Relaxed structures from a DFT study of the reaction TiCl4 → TiCl3* + Cl* (dissociative adsorption) on bare Mo(110)

They can include metastable forms and reference structures, such as a clean host or a free molecule. Learned potentials proposed many of the starting structures, and made any amorphous part.

A slab (Cl4Mo64Ti), relaxed in r2SCAN+rVV10 with the first 32 atoms held:
69
Lattice="10.8912 0 0 -3.6304 10.2683 0 0 0 27.5" pbc="T T F"
Mo 0.908 1.284 6
Mo 3.63 1.284 6
Mo 6.353 1.284 6
Mo 9.076 1.284 6
Mo 0 3.851 6
Mo 2.723 3.851 6
Mo 5.446 3.851 6
Mo 8.168 3.851 6
Mo -0.908 6.418 6
Mo 1.815 6.418 6
Mo 4.538 6.418 6
Mo 7.261 6.418 6
Mo -1.815 8.985 6
Mo 0.908 8.985 6
Mo 3.63 8.985 6
Mo 6.353 8.985 6
Mo 0 0 8.223
Mo 2.723 0 8.223
Mo 5.446 0 8.223
Mo 8.168 0 8.223
Mo -0.908 2.567 8.223
Mo 1.815 2.567 8.223
Mo 4.538 2.567 8.223
Mo 7.261 2.567 8.223
Mo -1.815 5.134 8.223
Mo 0.908 5.134 8.223
Mo 3.63 5.134 8.223
Mo 6.353 5.134 8.223
Mo -2.723 7.701 8.223
Mo 0 7.701 8.223
Mo 2.723 7.701 8.223
Mo 5.446 7.701 8.223
Mo 0.896 1.287 10.445
Mo 3.621 1.267 10.436
Mo 6.343 1.269 10.449
Mo 0.011 3.847 10.445
Mo 5.456 3.864 10.449
Mo 8.178 3.867 10.436
Mo 9.088 1.274 10.455
Mo 2.711 3.861 10.455
Mo -0.903 6.424 10.462
Mo 1.822 6.419 10.457
Mo 4.553 6.413 10.475
Mo 7.258 6.42 10.451
Mo -1.82 8.978 10.462
Mo 0.911 8.983 10.451
Mo 3.615 8.989 10.475
Mo 6.346 8.984 10.458
Mo 4.524 2.53 12.534
Mo 7.274 2.604 12.533
Mo -0.849 2.544 12.621
Mo 1.756 2.591 12.622
Mo 3.578 5.147 12.617
Mo -1.809 5.156 12.552
Mo 0.871 5.164 12.586
Mo 0.014 7.692 12.588
Mo 2.713 7.696 12.59
Mo 5.455 7.707 12.59
Mo 8.154 7.711 12.588
Mo -3.593 10.238 12.585
Mo -0.914 10.247 12.552
Mo 4.592 10.256 12.618
Mo 5.427 0.009 12.727
Mo 6.372 5.125 12.727
Cl 8.388 1.813 14.667
Ti 5.9 2.567 14.692
Cl 3.412 3.321 14.67
Cl 5.355 0.316 15.255
Cl 6.444 4.818 15.255

A slab (Cl4Mo64Ti), relaxed in r2SCAN+rVV10 with the first 32 atoms held:
69
Lattice="10.8912 0 0 -3.6304 10.2683 0 0 0 27.5" pbc="T T F"
Mo 0.908 1.284 6
Mo 3.63 1.284 6
Mo 6.353 1.284 6
Mo 9.076 1.284 6
Mo 0 3.851 6
Mo 2.723 3.851 6
Mo 5.446 3.851 6
Mo 8.168 3.851 6
Mo -0.908 6.418 6
Mo 1.815 6.418 6
Mo 4.538 6.418 6
Mo 7.261 6.418 6
Mo -1.815 8.985 6
Mo 0.908 8.985 6
Mo 3.63 8.985 6
Mo 6.353 8.985 6
Mo 0 0 8.223
Mo 2.723 0 8.223
Mo 5.446 0 8.223
Mo 8.168 0 8.223
Mo -0.908 2.567 8.223
Mo 1.815 2.567 8.223
Mo 4.538 2.567 8.223
Mo 7.261 2.567 8.223
Mo -1.815 5.134 8.223
Mo 0.908 5.134 8.223
Mo 3.63 5.134 8.223
Mo 6.353 5.134 8.223
Mo -2.723 7.701 8.223
Mo 0 7.701 8.223
Mo 2.723 7.701 8.223
Mo 5.446 7.701 8.223
Mo 3.623 1.28 10.407
Mo 5.471 3.877 10.437
Mo -1.83 8.965 10.443
Mo 0.92 1.27 10.465
Mo 6.353 1.289 10.462
Mo 9.08 1.282 10.459
Mo 0.011 3.837 10.456
Mo 2.723 3.848 10.453
Mo 8.166 3.85 10.471
Mo -0.897 6.407 10.454
Mo 1.811 6.422 10.454
Mo 4.535 6.419 10.461
Mo 7.264 6.438 10.456
Mo 0.891 8.99 10.459
Mo 3.618 8.996 10.457
Mo 6.341 8.994 10.455
Mo 8.149 7.674 12.53
Mo 10.846 0.021 12.601
Mo 7.326 2.533 12.619
Mo -0.901 2.575 12.58
Mo 4.538 2.59 12.571
Mo -1.797 5.121 12.578
Mo 0.895 5.133 12.589
Mo 6.314 5.13 12.604
Mo 3.565 5.192 12.573
Mo 0.025 7.663 12.586
Mo 2.725 7.709 12.583
Mo 5.43 7.687 12.589
Mo -0.927 10.246 12.637
Mo 4.537 10.257 12.588
Mo 5.418 0.012 12.696
Mo 1.885 2.572 12.723
Cl 5.923 3.431 14.55
Ti 3.648 1.3 14.731
Cl -1.436 9.673 15.015
Cl 5.599 0.063 15.229
Cl 1.914 2.817 15.265

A slab (Cl4Mo64Ti), relaxed in r2SCAN+rVV10 with the first 32 atoms held:
69
Lattice="10.8912 0 0 -3.6304 10.2683 0 0 0 27.5" pbc="T T F"
Mo 0.908 1.284 6
Mo 3.63 1.284 6
Mo 6.353 1.284 6
Mo 9.076 1.284 6
Mo 0 3.851 6
Mo 2.723 3.851 6
Mo 5.446 3.851 6
Mo 8.168 3.851 6
Mo -0.908 6.418 6
Mo 1.815 6.418 6
Mo 4.538 6.418 6
Mo 7.261 6.418 6
Mo -1.815 8.985 6
Mo 0.908 8.985 6
Mo 3.63 8.985 6
Mo 6.353 8.985 6
Mo 0 0 8.223
Mo 2.723 0 8.223
Mo 5.446 0 8.223
Mo 8.168 0 8.223
Mo -0.908 2.567 8.223
Mo 1.815 2.567 8.223
Mo 4.538 2.567 8.223
Mo 7.261 2.567 8.223
Mo -1.815 5.134 8.223
Mo 0.908 5.134 8.223
Mo 3.63 5.134 8.223
Mo 6.353 5.134 8.223
Mo -2.723 7.701 8.223
Mo 0 7.701 8.223
Mo 2.723 7.701 8.223
Mo 5.446 7.701 8.223
Mo 3.607 1.258 10.443
Mo 0 3.851 10.443
Mo 5.446 3.851 10.416
Mo 7.284 6.443 10.443
Mo -1.815 8.984 10.433
Mo 3.63 8.985 10.448
Mo 0.91 1.282 10.464
Mo 6.347 1.286 10.456
Mo 9.067 1.298 10.453
Mo 2.729 3.84 10.466
Mo 8.162 3.861 10.466
Mo -0.91 6.42 10.465
Mo 1.825 6.403 10.453
Mo 4.544 6.416 10.456
Mo 0.908 8.981 10.457
Mo 6.353 8.989 10.456
Mo 8.179 0.009 12.585
Mo 4.552 2.546 12.609
Mo 1.732 2.611 12.613
Mo 9.975 2.562 12.58
Mo -1.733 5.088 12.614
Mo 0.916 5.139 12.58
Mo 6.339 5.156 12.607
Mo 0.016 7.721 12.574
Mo 2.714 7.692 12.586
Mo 8.132 7.715 12.592
Mo 5.378 7.755 12.584
Mo 1.883 10.215 12.585
Mo 7.246 10.246 12.573
Mo -0.871 10.254 12.591
Mo 7.224 2.559 12.722
Mo 3.667 5.141 12.722
Cl 3.059 1.658 14.522
Cl 7.825 6.041 14.523
Ti 5.447 3.854 14.672
Cl 7.317 2.587 15.289
Cl 3.573 5.114 15.29

A slab (Cl4Mo64Ti), relaxed in r2SCAN+rVV10 with the first 32 atoms held:
69
Lattice="10.8912 0 0 -3.6304 10.2683 0 0 0 27.5" pbc="T T F"
Mo 0.908 1.284 6
Mo 3.63 1.284 6
Mo 6.353 1.284 6
Mo 9.076 1.284 6
Mo 0 3.851 6
Mo 2.723 3.851 6
Mo 5.446 3.851 6
Mo 8.168 3.851 6
Mo -0.908 6.418 6
Mo 1.815 6.418 6
Mo 4.538 6.418 6
Mo 7.261 6.418 6
Mo -1.815 8.985 6
Mo 0.908 8.985 6
Mo 3.63 8.985 6
Mo 6.353 8.985 6
Mo 0 0 8.223
Mo 2.723 0 8.223
Mo 5.446 0 8.223
Mo 8.168 0 8.223
Mo -0.908 2.567 8.223
Mo 1.815 2.567 8.223
Mo 4.538 2.567 8.223
Mo 7.261 2.567 8.223
Mo -1.815 5.134 8.223
Mo 0.908 5.134 8.223
Mo 3.63 5.134 8.223
Mo 6.353 5.134 8.223
Mo -2.723 7.701 8.223
Mo 0 7.701 8.223
Mo 2.723 7.701 8.223
Mo 5.446 7.701 8.223
Mo 3.618 1.268 10.436
Mo 2.713 3.836 10.449
Mo 5.455 3.865 10.45
Mo 4.551 6.432 10.436
Mo 0.915 8.975 10.445
Mo 3.623 8.995 10.445
Mo 0.905 1.285 10.451
Mo 6.366 1.276 10.455
Mo 9.075 1.29 10.457
Mo 0.009 3.837 10.475
Mo 8.16 3.863 10.474
Mo -0.906 6.411 10.457
Mo 1.802 6.425 10.455
Mo 7.264 6.415 10.451
Mo -1.819 8.978 10.462
Mo 6.357 8.991 10.461
Mo 4.506 2.542 12.533
Mo 3.661 5.159 12.534
Mo 10.878 0.01 12.588
Mo 7.292 2.521 12.617
Mo 9.98 2.556 12.591
Mo -1.812 5.145 12.59
Mo 0.876 5.181 12.617
Mo -2.709 7.691 12.588
Mo -0.039 7.726 12.584
Mo 2.682 7.748 12.622
Mo 5.465 7.714 12.55
Mo 1.858 10.221 12.622
Mo 4.579 10.245 12.585
Mo -0.926 10.255 12.552
Mo 1.833 2.552 12.727
Mo 6.337 5.148 12.728
Cl 5.626 1.756 14.666
Ti 4.086 3.851 14.693
Cl 2.544 5.945 14.666
Cl 2.142 2.589 15.255
Cl 6.027 5.114 15.257

A slab (Cl4Mo64Ti), relaxed in r2SCAN+rVV10 with the first 32 atoms held:
69
Lattice="10.8912 0 0 -3.6304 10.2683 0 0 0 27.5" pbc="T T F"
Mo 0.908 1.284 6
Mo 3.63 1.284 6
Mo 6.353 1.284 6
Mo 9.076 1.284 6
Mo 0 3.851 6
Mo 2.723 3.851 6
Mo 5.446 3.851 6
Mo 8.168 3.851 6
Mo -0.908 6.418 6
Mo 1.815 6.418 6
Mo 4.538 6.418 6
Mo 7.261 6.418 6
Mo -1.815 8.985 6
Mo 0.908 8.985 6
Mo 3.63 8.985 6
Mo 6.353 8.985 6
Mo 0 0 8.223
Mo 2.723 0 8.223
Mo 5.446 0 8.223
Mo 8.168 0 8.223
Mo -0.908 2.567 8.223
Mo 1.815 2.567 8.223
Mo 4.538 2.567 8.223
Mo 7.261 2.567 8.223
Mo -1.815 5.134 8.223
Mo 0.908 5.134 8.223
Mo 3.63 5.134 8.223
Mo 6.353 5.134 8.223
Mo -2.723 7.701 8.223
Mo 0 7.701 8.223
Mo 2.723 7.701 8.223
Mo 5.446 7.701 8.223
Mo 3.606 1.259 10.443
Mo 5.454 3.844 10.414
Mo 0.002 3.851 10.447
Mo 7.276 6.449 10.443
Mo -1.801 8.975 10.429
Mo 3.63 8.983 10.447
Mo 0.91 1.279 10.467
Mo 6.348 1.288 10.457
Mo 9.063 1.293 10.45
Mo 2.726 3.839 10.465
Mo 8.162 3.854 10.457
Mo -0.906 6.417 10.456
Mo 1.827 6.409 10.456
Mo 4.55 6.418 10.465
Mo 0.909 8.983 10.456
Mo 6.358 8.984 10.467
Mo 8.178 0.007 12.581
Mo 10.875 0.011 12.562
Mo 4.552 2.548 12.606
Mo 1.746 2.605 12.618
Mo 9.981 2.556 12.581
Mo -1.735 5.081 12.582
Mo 0.921 5.142 12.585
Mo 6.377 5.127 12.606
Mo -2.699 7.673 12.594
Mo -0.019 7.714 12.59
Mo 2.72 7.687 12.584
Mo 5.386 7.754 12.618
Mo 1.892 10.21 12.582
Mo -0.874 10.256 12.594
Mo 3.638 5.129 12.692
Mo 7.231 2.588 12.75
Cl 3.07 1.649 14.526
Cl 6.73 6.823 14.526
Ti 5.484 3.824 14.672
Cl 7.316 2.527 15.328
Cl 3.634 5.131 15.26

A slab (Cl4Mo64Ti), relaxed in r2SCAN+rVV10 with the first 32 atoms held:
69
Lattice="10.8912 0 0 -3.6304 10.2683 0 0 0 27.5" pbc="T T F"
Mo 0.908 1.284 6
Mo 3.63 1.284 6
Mo 6.353 1.284 6
Mo 9.076 1.284 6
Mo 0 3.851 6
Mo 2.723 3.851 6
Mo 5.446 3.851 6
Mo 8.168 3.851 6
Mo -0.908 6.418 6
Mo 1.815 6.418 6
Mo 4.538 6.418 6
Mo 7.261 6.418 6
Mo -1.815 8.985 6
Mo 0.908 8.985 6
Mo 3.63 8.985 6
Mo 6.353 8.985 6
Mo 0 0 8.223
Mo 2.723 0 8.223
Mo 5.446 0 8.223
Mo 8.168 0 8.223
Mo -0.908 2.567 8.223
Mo 1.815 2.567 8.223
Mo 4.538 2.567 8.223
Mo 7.261 2.567 8.223
Mo -1.815 5.134 8.223
Mo 0.908 5.134 8.223
Mo 3.63 5.134 8.223
Mo 6.353 5.134 8.223
Mo -2.723 7.701 8.223
Mo 0 7.701 8.223
Mo 2.723 7.701 8.223
Mo 5.446 7.701 8.223
Mo 0.896 1.276 10.436
Mo 6.374 1.284 10.431
Mo 9.075 1.308 10.439
Mo 4.54 6.429 10.443
Mo -1.819 8.988 10.44
Mo 0.894 8.969 10.424
Mo 3.628 1.296 10.47
Mo 0.009 3.847 10.465
Mo 2.732 3.847 10.466
Mo 5.45 3.847 10.48
Mo 8.164 3.858 10.451
Mo -0.916 6.413 10.465
Mo 1.825 6.412 10.468
Mo 7.245 6.423 10.461
Mo 3.62 8.968 10.459
Mo 6.347 8.983 10.451
Mo 0.048 0.003 12.572
Mo 2.652 0.017 12.568
Mo 8.186 0.057 12.606
Mo 4.603 2.486 12.64
Mo -0.871 2.586 12.557
Mo 1.805 2.603 12.634
Mo 3.602 5.131 12.622
Mo 9.071 5.139 12.58
Mo 0.849 5.161 12.577
Mo 6.347 5.163 12.574
Mo 2.76 7.632 12.61
Mo -2.721 7.717 12.583
Mo -0.034 7.712 12.57
Mo 5.483 7.715 12.63
Mo 1.748 10.239 12.596
Mo 7.249 2.565 12.718
Cl 3.291 3.45 14.55
Ti 6.779 0.547 14.692
Cl 1.761 8.752 14.746
Cl 5.149 9.396 14.913
Cl 7.145 2.753 15.305

A slab (Cl4Mo64Ti), relaxed in r2SCAN+rVV10 with the first 32 atoms held:
69
Lattice="10.8912 0 0 -3.6304 10.2683 0 0 0 27.5" pbc="T T F"
Mo 0.908 1.284 6
Mo 3.63 1.284 6
Mo 6.353 1.284 6
Mo 9.076 1.284 6
Mo 0 3.851 6
Mo 2.723 3.851 6
Mo 5.446 3.851 6
Mo 8.168 3.851 6
Mo -0.908 6.418 6
Mo 1.815 6.418 6
Mo 4.538 6.418 6
Mo 7.261 6.418 6
Mo -1.815 8.985 6
Mo 0.908 8.985 6
Mo 3.63 8.985 6
Mo 6.353 8.985 6
Mo 0 0 8.223
Mo 2.723 0 8.223
Mo 5.446 0 8.223
Mo 8.168 0 8.223
Mo -0.908 2.567 8.223
Mo 1.815 2.567 8.223
Mo 4.538 2.567 8.223
Mo 7.261 2.567 8.223
Mo -1.815 5.134 8.223
Mo 0.908 5.134 8.223
Mo 3.63 5.134 8.223
Mo 6.353 5.134 8.223
Mo -2.723 7.701 8.223
Mo 0 7.701 8.223
Mo 2.723 7.701 8.223
Mo 5.446 7.701 8.223
Mo 6.369 1.315 10.443
Mo 2.723 3.85 10.447
Mo 8.183 3.841 10.43
Mo -0.931 6.394 10.443
Mo 0.917 8.979 10.414
Mo 6.355 8.985 10.447
Mo 0.92 1.275 10.456
Mo 3.643 1.284 10.465
Mo 9.078 1.283 10.456
Mo 0.001 3.849 10.455
Mo 5.45 3.85 10.466
Mo 1.81 6.422 10.458
Mo 4.525 6.427 10.451
Mo 7.263 6.413 10.467
Mo -1.812 8.974 10.465
Mo 3.625 8.988 10.457
Mo 0.013 0.007 12.585
Mo 7.284 2.538 12.593
Mo 1.812 2.553 12.584
Mo 4.479 2.62 12.617
Mo 9.966 2.58 12.589
Mo -1.781 5.121 12.593
Mo 0.983 5.076 12.582
Mo 3.64 5.139 12.581
Mo 6.337 5.145 12.562
Mo 0.015 7.683 12.607
Mo 5.445 7.69 12.581
Mo 8.1 7.739 12.617
Mo 4.619 10.217 12.582
Mo 1.84 10.262 12.607
Mo 2.693 7.722 12.749
Mo -0.901 10.263 12.692
Cl 5.817 1.691 14.527
Cl -1.465 6.784 14.526
Ti 0.951 8.964 14.672
Cl 2.784 7.667 15.326
Cl -0.904 10.267 15.26

A slab (Cl4Mo64Ti), relaxed in r2SCAN+rVV10 with the first 32 atoms held:
69
Lattice="10.8912 0 0 -3.6304 10.2683 0 0 0 22.5" pbc="T T F"
Mo 0.908 1.284 6
Mo 3.63 1.284 6
Mo 6.353 1.284 6
Mo 9.076 1.284 6
Mo 0 3.851 6
Mo 2.723 3.851 6
Mo 5.446 3.851 6
Mo 8.168 3.851 6
Mo -0.908 6.418 6
Mo 1.815 6.418 6
Mo 4.538 6.418 6
Mo 7.261 6.418 6
Mo -1.815 8.985 6
Mo 0.908 8.985 6
Mo 3.63 8.985 6
Mo 6.353 8.985 6
Mo 0 0 8.223
Mo 2.723 0 8.223
Mo 5.446 0 8.223
Mo 8.168 0 8.223
Mo -0.908 2.567 8.223
Mo 1.815 2.567 8.223
Mo 4.538 2.567 8.223
Mo 7.261 2.567 8.223
Mo -1.815 5.134 8.223
Mo 0.908 5.134 8.223
Mo 3.63 5.134 8.223
Mo 6.353 5.134 8.223
Mo -2.723 7.701 8.223
Mo 0 7.701 8.223
Mo 2.723 7.701 8.223
Mo 5.446 7.701 8.223
Mo 0.896 1.287 10.445
Mo 3.621 1.267 10.436
Mo 6.343 1.269 10.449
Mo 0.011 3.847 10.445
Mo 5.456 3.865 10.449
Mo 8.178 3.867 10.436
Mo 9.088 1.274 10.455
Mo 2.711 3.861 10.455
Mo -0.903 6.424 10.462
Mo 1.822 6.419 10.457
Mo 4.553 6.413 10.475
Mo 7.258 6.42 10.451
Mo -1.82 8.978 10.462
Mo 0.911 8.983 10.451
Mo 3.615 8.989 10.475
Mo 6.346 8.984 10.457
Mo 4.524 2.53 12.534
Mo 7.274 2.604 12.533
Mo -0.849 2.544 12.621
Mo 1.756 2.591 12.622
Mo 3.578 5.147 12.617
Mo -1.809 5.156 12.552
Mo 0.871 5.164 12.586
Mo 0.014 7.692 12.588
Mo 2.713 7.696 12.59
Mo 5.455 7.707 12.59
Mo 8.154 7.711 12.588
Mo -3.593 10.238 12.585
Mo -0.914 10.247 12.552
Mo 4.592 10.256 12.618
Mo 5.427 0.009 12.727
Mo 6.372 5.125 12.727
Cl 8.388 1.813 14.667
Ti 5.9 2.567 14.692
Cl 3.412 3.321 14.67
Cl 5.355 0.316 15.255
Cl 6.444 4.818 15.255

A slab (Cl4Mo64Ti), relaxed in r2SCAN+rVV10 with the first 32 atoms held:
69
Lattice="10.8912 0 0 -3.6304 10.2683 0 0 0 22.5" pbc="T T F"
Mo 0.908 1.284 6
Mo 3.63 1.284 6
Mo 6.353 1.284 6
Mo 9.076 1.284 6
Mo 0 3.851 6
Mo 2.723 3.851 6
Mo 5.446 3.851 6
Mo 8.168 3.851 6
Mo -0.908 6.418 6
Mo 1.815 6.418 6
Mo 4.538 6.418 6
Mo 7.261 6.418 6
Mo -1.815 8.985 6
Mo 0.908 8.985 6
Mo 3.63 8.985 6
Mo 6.353 8.985 6
Mo 0 0 8.223
Mo 2.723 0 8.223
Mo 5.446 0 8.223
Mo 8.168 0 8.223
Mo -0.908 2.567 8.223
Mo 1.815 2.567 8.223
Mo 4.538 2.567 8.223
Mo 7.261 2.567 8.223
Mo -1.815 5.134 8.223
Mo 0.908 5.134 8.223
Mo 3.63 5.134 8.223
Mo 6.353 5.134 8.223
Mo -2.723 7.701 8.223
Mo 0 7.701 8.223
Mo 2.723 7.701 8.223
Mo 5.446 7.701 8.223
Mo 3.623 1.28 10.407
Mo 5.471 3.877 10.437
Mo -1.83 8.965 10.443
Mo 0.92 1.27 10.465
Mo 6.353 1.289 10.462
Mo 9.08 1.281 10.459
Mo 0.011 3.837 10.456
Mo 2.723 3.848 10.453
Mo 8.166 3.85 10.471
Mo -0.897 6.407 10.454
Mo 1.811 6.422 10.454
Mo 4.535 6.419 10.461
Mo 7.264 6.438 10.456
Mo 0.891 8.99 10.459
Mo 3.618 8.996 10.457
Mo 6.341 8.994 10.455
Mo 8.149 7.674 12.53
Mo 10.845 0.021 12.601
Mo 7.326 2.533 12.619
Mo -0.901 2.575 12.58
Mo 4.538 2.59 12.571
Mo -1.797 5.121 12.578
Mo 0.895 5.133 12.589
Mo 6.314 5.13 12.604
Mo 3.565 5.192 12.573
Mo 0.025 7.663 12.586
Mo 2.725 7.709 12.583
Mo 5.43 7.687 12.589
Mo -0.927 10.246 12.637
Mo 4.537 10.257 12.588
Mo 5.418 0.012 12.696
Mo 1.885 2.572 12.724
Cl 5.923 3.431 14.55
Ti 3.648 1.3 14.731
Cl -1.436 9.672 15.015
Cl 5.599 0.064 15.229
Cl 1.914 2.817 15.265

A slab (Cl4Mo64Ti), relaxed in r2SCAN+rVV10 with the first 32 atoms held:
69
Lattice="10.8912 0 0 -3.6304 10.2683 0 0 0 22.5" pbc="T T F"
Mo 0.908 1.284 6
Mo 3.63 1.284 6
Mo 6.353 1.284 6
Mo 9.076 1.284 6
Mo 0 3.851 6
Mo 2.723 3.851 6
Mo 5.446 3.851 6
Mo 8.168 3.851 6
Mo -0.908 6.418 6
Mo 1.815 6.418 6
Mo 4.538 6.418 6
Mo 7.261 6.418 6
Mo -1.815 8.985 6
Mo 0.908 8.985 6
Mo 3.63 8.985 6
Mo 6.353 8.985 6
Mo 0 0 8.223
Mo 2.723 0 8.223
Mo 5.446 0 8.223
Mo 8.168 0 8.223
Mo -0.908 2.567 8.223
Mo 1.815 2.567 8.223
Mo 4.538 2.567 8.223
Mo 7.261 2.567 8.223
Mo -1.815 5.134 8.223
Mo 0.908 5.134 8.223
Mo 3.63 5.134 8.223
Mo 6.353 5.134 8.223
Mo -2.723 7.701 8.223
Mo 0 7.701 8.223
Mo 2.723 7.701 8.223
Mo 5.446 7.701 8.223
Mo 3.607 1.258 10.443
Mo 0 3.851 10.443
Mo 5.446 3.851 10.416
Mo 7.284 6.443 10.443
Mo -1.815 8.984 10.433
Mo 3.63 8.985 10.448
Mo 0.91 1.282 10.464
Mo 6.347 1.286 10.456
Mo 9.067 1.298 10.453
Mo 2.729 3.84 10.466
Mo 8.162 3.861 10.466
Mo -0.91 6.42 10.465
Mo 1.825 6.403 10.453
Mo 4.544 6.416 10.456
Mo 0.908 8.981 10.457
Mo 6.353 8.989 10.456
Mo 8.179 0.009 12.586
Mo 4.552 2.546 12.609
Mo 1.732 2.611 12.613
Mo 9.975 2.562 12.58
Mo -1.733 5.088 12.614
Mo 0.916 5.139 12.58
Mo 6.339 5.156 12.607
Mo 0.016 7.721 12.574
Mo 2.714 7.692 12.586
Mo 8.132 7.715 12.592
Mo 5.378 7.755 12.584
Mo 1.883 10.215 12.585
Mo 7.246 10.246 12.573
Mo -0.871 10.254 12.591
Mo 7.224 2.559 12.722
Mo 3.667 5.141 12.722
Cl 3.059 1.658 14.522
Cl 7.825 6.041 14.523
Ti 5.447 3.854 14.672
Cl 7.317 2.588 15.289
Cl 3.573 5.114 15.29

A slab (Cl4Mo64Ti), relaxed in r2SCAN+rVV10 with the first 32 atoms held:
69
Lattice="10.8912 0 0 -3.6304 10.2683 0 0 0 22.5" pbc="T T F"
Mo 0.908 1.284 6
Mo 3.63 1.284 6
Mo 6.353 1.284 6
Mo 9.076 1.284 6
Mo 0 3.851 6
Mo 2.723 3.851 6
Mo 5.446 3.851 6
Mo 8.168 3.851 6
Mo -0.908 6.418 6
Mo 1.815 6.418 6
Mo 4.538 6.418 6
Mo 7.261 6.418 6
Mo -1.815 8.985 6
Mo 0.908 8.985 6
Mo 3.63 8.985 6
Mo 6.353 8.985 6
Mo 0 0 8.223
Mo 2.723 0 8.223
Mo 5.446 0 8.223
Mo 8.168 0 8.223
Mo -0.908 2.567 8.223
Mo 1.815 2.567 8.223
Mo 4.538 2.567 8.223
Mo 7.261 2.567 8.223
Mo -1.815 5.134 8.223
Mo 0.908 5.134 8.223
Mo 3.63 5.134 8.223
Mo 6.353 5.134 8.223
Mo -2.723 7.701 8.223
Mo 0 7.701 8.223
Mo 2.723 7.701 8.223
Mo 5.446 7.701 8.223
Mo 3.618 1.268 10.436
Mo 2.713 3.836 10.449
Mo 5.455 3.865 10.45
Mo 4.551 6.432 10.436
Mo 0.915 8.975 10.445
Mo 3.623 8.995 10.445
Mo 0.905 1.285 10.451
Mo 6.366 1.276 10.455
Mo 9.075 1.29 10.457
Mo 0.009 3.837 10.475
Mo 8.16 3.863 10.474
Mo -0.906 6.41 10.457
Mo 1.802 6.425 10.455
Mo 7.264 6.415 10.451
Mo -1.819 8.978 10.462
Mo 6.357 8.991 10.461
Mo 4.506 2.542 12.533
Mo 3.661 5.159 12.534
Mo 10.878 0.01 12.588
Mo 7.292 2.521 12.617
Mo 9.98 2.556 12.591
Mo -1.812 5.145 12.59
Mo 0.876 5.181 12.617
Mo -2.709 7.691 12.588
Mo -0.039 7.726 12.584
Mo 2.682 7.748 12.622
Mo 5.465 7.714 12.55
Mo 1.858 10.221 12.622
Mo 4.579 10.245 12.585
Mo -0.926 10.255 12.552
Mo 1.833 2.552 12.727
Mo 6.337 5.148 12.728
Cl 5.626 1.756 14.666
Ti 4.086 3.851 14.692
Cl 2.544 5.946 14.666
Cl 2.143 2.589 15.255
Cl 6.027 5.114 15.257

A slab (Cl4Mo64Ti), relaxed in r2SCAN+rVV10 with the first 32 atoms held:
69
Lattice="10.8912 0 0 -3.6304 10.2683 0 0 0 22.5" pbc="T T F"
Mo 0.908 1.284 6
Mo 3.63 1.284 6
Mo 6.353 1.284 6
Mo 9.076 1.284 6
Mo 0 3.851 6
Mo 2.723 3.851 6
Mo 5.446 3.851 6
Mo 8.168 3.851 6
Mo -0.908 6.418 6
Mo 1.815 6.418 6
Mo 4.538 6.418 6
Mo 7.261 6.418 6
Mo -1.815 8.985 6
Mo 0.908 8.985 6
Mo 3.63 8.985 6
Mo 6.353 8.985 6
Mo 0 0 8.223
Mo 2.723 0 8.223
Mo 5.446 0 8.223
Mo 8.168 0 8.223
Mo -0.908 2.567 8.223
Mo 1.815 2.567 8.223
Mo 4.538 2.567 8.223
Mo 7.261 2.567 8.223
Mo -1.815 5.134 8.223
Mo 0.908 5.134 8.223
Mo 3.63 5.134 8.223
Mo 6.353 5.134 8.223
Mo -2.723 7.701 8.223
Mo 0 7.701 8.223
Mo 2.723 7.701 8.223
Mo 5.446 7.701 8.223
Mo 3.606 1.259 10.443
Mo 5.454 3.844 10.414
Mo 0.002 3.851 10.447
Mo 7.276 6.449 10.443
Mo -1.801 8.975 10.429
Mo 3.63 8.983 10.447
Mo 0.91 1.279 10.467
Mo 6.348 1.288 10.457
Mo 9.063 1.293 10.45
Mo 2.726 3.839 10.465
Mo 8.162 3.854 10.457
Mo -0.906 6.417 10.456
Mo 1.827 6.409 10.456
Mo 4.55 6.418 10.465
Mo 0.909 8.983 10.456
Mo 6.358 8.984 10.467
Mo 8.178 0.007 12.581
Mo 10.875 0.011 12.561
Mo 4.552 2.548 12.606
Mo 1.746 2.605 12.618
Mo 9.981 2.556 12.581
Mo -1.735 5.081 12.582
Mo 0.921 5.142 12.585
Mo 6.377 5.127 12.606
Mo -2.699 7.673 12.594
Mo -0.019 7.714 12.59
Mo 2.72 7.687 12.584
Mo 5.387 7.754 12.618
Mo 1.892 10.21 12.582
Mo -0.874 10.256 12.594
Mo 3.638 5.129 12.692
Mo 7.231 2.588 12.75
Cl 3.07 1.649 14.526
Cl 6.73 6.823 14.526
Ti 5.484 3.824 14.672
Cl 7.316 2.527 15.328
Cl 3.634 5.131 15.26
